Relaxed structures: NaRa2ReO6

In NaRa2ReO6, every Na atom was replaced by Li or Ag. Each began in the structure of NaRa2ReO6, and the atoms and the lattice relaxed within its symmetry.

NaRa2ReO6 (Fm-3m), relaxed in PBEsol (VASP):
{"group": "Fm-3m", "cell": {"a": 8.386}, "sites": [["Na", "4a", 0, 0, 0], ["O", "24e", 0, 0, 0.2742], ["Ra", "8c", 0.25, 0.25, 0.25], ["Re", "4b", 0, 0, 0.5]]}

NaRa2ReO6 (Fm-3m), relaxed in r2SCAN (VASP):
{"group": "Fm-3m", "cell": {"a": 8.438}, "sites": [["Na", "4a", 0, 0, 0], ["O", "24e", 0, 0, 0.2757], ["Ra", "8c", 0.25, 0.25, 0.25], ["Re", "4b", 0, 0, 0.5]]}

NaRa2ReO6 (Fm-3m), relaxed in revTPSS (VASP):
{"group": "Fm-3m", "cell": {"a": 8.432}, "sites": [["Na", "4a", 0, 0, 0], ["O", "24e", 0, 0, 0.2744], ["Ra", "8c", 0.25, 0.25, 0.25], ["Re", "4b", 0, 0, 0.5]]}

NaRa2ReO6 (Fm-3m), relaxed in MS-PBEl (VASP):
{"group": "Fm-3m", "cell": {"a": 8.503}, "sites": [["Na", "4a", 0, 0, 0], ["O", "24e", 0, 0, 0.2766], ["Ra", "8c", 0.25, 0.25, 0.25], ["Re", "4b", 0, 0, 0.5]]}

LiRa2ReO6 (Fm-3m), relaxed in PBEsol (VASP):
{"group": "Fm-3m", "cell": {"a": 8.221}, "sites": [["Li", "4a", 0, 0, 0], ["O", "24e", 0, 0, 0.269], ["Ra", "8c", 0.25, 0.25, 0.25], ["Re", "4b", 0, 0, 0.5]]}

LiRa2ReO6 (Fm-3m), relaxed in r2SCAN (VASP):
{"group": "Fm-3m", "cell": {"a": 8.289}, "sites": [["Li", "4a", 0, 0, 0], ["O", "24e", 0, 0, 0.271], ["Ra", "8c", 0.25, 0.25, 0.25], ["Re", "4b", 0, 0, 0.5]]}

LiRa2ReO6 (Fm-3m), relaxed in revTPSS (VASP):
{"group": "Fm-3m", "cell": {"a": 8.268}, "sites": [["Li", "4a", 0, 0, 0], ["O", "24e", 0, 0, 0.2692], ["Ra", "8c", 0.25, 0.25, 0.25], ["Re", "4b", 0, 0, 0.5]]}

AgRa2ReO6 (Fm-3m), relaxed in PBEsol (VASP):
{"group": "Fm-3m", "cell": {"a": 8.481}, "sites": [["Ag", "4a", 0, 0, 0], ["O", "24e", 0, 0, 0.2769], ["Ra", "8c", 0.25, 0.25, 0.25], ["Re", "4b", 0, 0, 0.5]]}

AgRa2ReO6 (Fm-3m), relaxed in revTPSS (VASP):
{"group": "Fm-3m", "cell": {"a": 8.537}, "sites": [["Ag", "4a", 0, 0, 0], ["O", "24e", 0, 0, 0.2774], ["Ra", "8c", 0.25, 0.25, 0.25], ["Re", "4b", 0, 0, 0.5]]}

AgRa2ReO6 (Fm-3m), relaxed in MS-PBEl (VASP):
{"group": "Fm-3m", "cell": {"a": 8.615}, "sites": [["Ag", "4a", 0, 0, 0], ["O", "24e", 0, 0, 0.2797], ["Ra", "8c", 0.25, 0.25, 0.25], ["Re", "4b", 0, 0, 0.5]]}
